Relaxed point defects in TiCr2 (Fd-3m)

Each is one defect in a periodic cell, named by the atoms that it adds and removes. Nearby atoms may have rearranged, and its site needn't be the most stable one. Unless it was free, the lattice is the bulk crystal's, which may come from another functional.

Ga in place of one Ti atom (Cr32GaTi15), relaxed in PBEsol:
48
Lattice="-6.7781 6.7781 0 0 -6.7781 -6.7781 -6.7781 0 6.7781" pbc="T T T"
Cr -1.687 -5.088 -6.768
Cr -5.086 -1.689 -6.768
Cr -1.687 -6.767 -5.09
Cr -3.383 -5.077 -5.078
Cr -5.075 -3.386 -5.079
Cr -6.765 -1.689 -5.09
Ti -0.838 -4.238 -4.239
Ti -4.235 -0.84 -4.239
Cr -5.075 -5.077 -3.387
Cr -3.383 -3.385 -3.386
Cr -8.461 -1.685 -3.394
Cr -6.765 0.011 -3.39
Cr -5.086 1.69 -3.39
Ti -5.925 -2.539 -2.54
Ti -9.315 0.851 -2.54
Cr -5.086 -6.767 -1.69
Cr -6.765 -5.089 -1.69
Cr -8.461 -3.393 -1.686
Cr -10.169 -1.685 -1.686
Cr -3.383 -1.692 -1.693
Cr -5.075 0 -1.693
Cr -6.776 1.701 -1.693
Cr -8.468 3.393 -1.693
Ti -4.235 -4.238 -0.841
Ti -7.623 -0.847 -0.848
Ti -0.838 -0.84 -0.841
Ti -4.228 2.548 -0.848
Cr -6.765 -3.389 0.01
Cr -5.075 -1.692 -0.001
Cr -10.164 0.011 0.01
Cr -3.383 0 -0.001
Cr -8.468 1.701 -0.001
Cr -6.776 3.393 -0.001
Ga -12.704 0.85 0.849
Ti -5.926 0.85 0.849
Ti -9.315 4.239 0.848
Ti -9.315 -2.539 0.85
Cr -5.086 -3.389 1.689
Cr -6.776 -1.692 1.7
Cr -8.468 0 1.7
Cr -10.164 1.69 1.689
Ti -4.228 -0.847 2.546
Ti -7.623 2.548 2.547
Cr -8.468 -1.692 3.392
Cr -6.776 0 3.391
Cr -10.169 3.385 3.384
Ti -9.315 0.849 4.238
Ti -12.705 4.239 4.238

Ga in place of one Cr atom (Cr31GaTi16), relaxed in PBEsol:
48
Lattice="-6.7781 6.7781 0 0 -6.7781 -6.7781 -6.7781 0 6.7781" pbc="T T T"
Ti -0.859 -4.236 -4.236
Ti -4.236 -0.859 -4.236
Cr -3.389 -3.389 -3.389
Cr -1.695 -1.695 -3.387
Cr -6.778 0 -3.389
Cr -5.125 1.653 -3.433
Cr -8.431 -1.653 -3.345
Ti -5.92 -2.542 -2.542
Ti -9.32 0.859 -2.542
Cr -1.695 -3.387 -1.695
Cr -8.431 -3.345 -1.653
Cr -10.123 -1.653 -1.653
Cr -3.387 -1.695 -1.695
Cr -5.079 0.005 -1.691
Cr -6.773 1.699 -1.691
Ti -4.236 -4.236 -0.859
Ti -0.855 -0.855 -0.855
Ti -7.609 -0.831 -0.831
Ti -4.243 2.535 -0.829
Cr -6.778 -3.389 0
Cr -5.079 -1.691 0.005
Cr -10.167 0 0
Cr -3.389 0 0
Cr -8.469 1.699 0.005
Cr -1.699 1.691 -0.005
Cr -6.778 3.389 0
Cr -5.087 5.079 -0.005
Ti -12.725 0.831 0.831
Ti -9.313 4.243 0.829
Ti -9.32 -2.542 0.859
Ti -5.923 0.855 0.855
Cr -5.125 -3.433 1.653
Cr -6.773 -1.691 1.699
Cr -8.469 0.005 1.699
Cr -1.699 -0.005 1.691
Cr -10.211 1.653 1.653
Cr -3.391 1.695 1.695
Cr -5.083 3.387 1.695
Cr -6.783 5.079 1.691
Ti -4.243 -0.829 2.535
Ti -7.607 2.535 2.535
Cr -6.778 0 3.389
Cr -5.083 1.695 3.387
Ga -10.167 3.389 3.389
Ti -9.313 0.829 4.243
Ti -12.728 4.243 4.243
Cr -5.087 -0.005 5.079
Cr -6.783 1.691 5.079
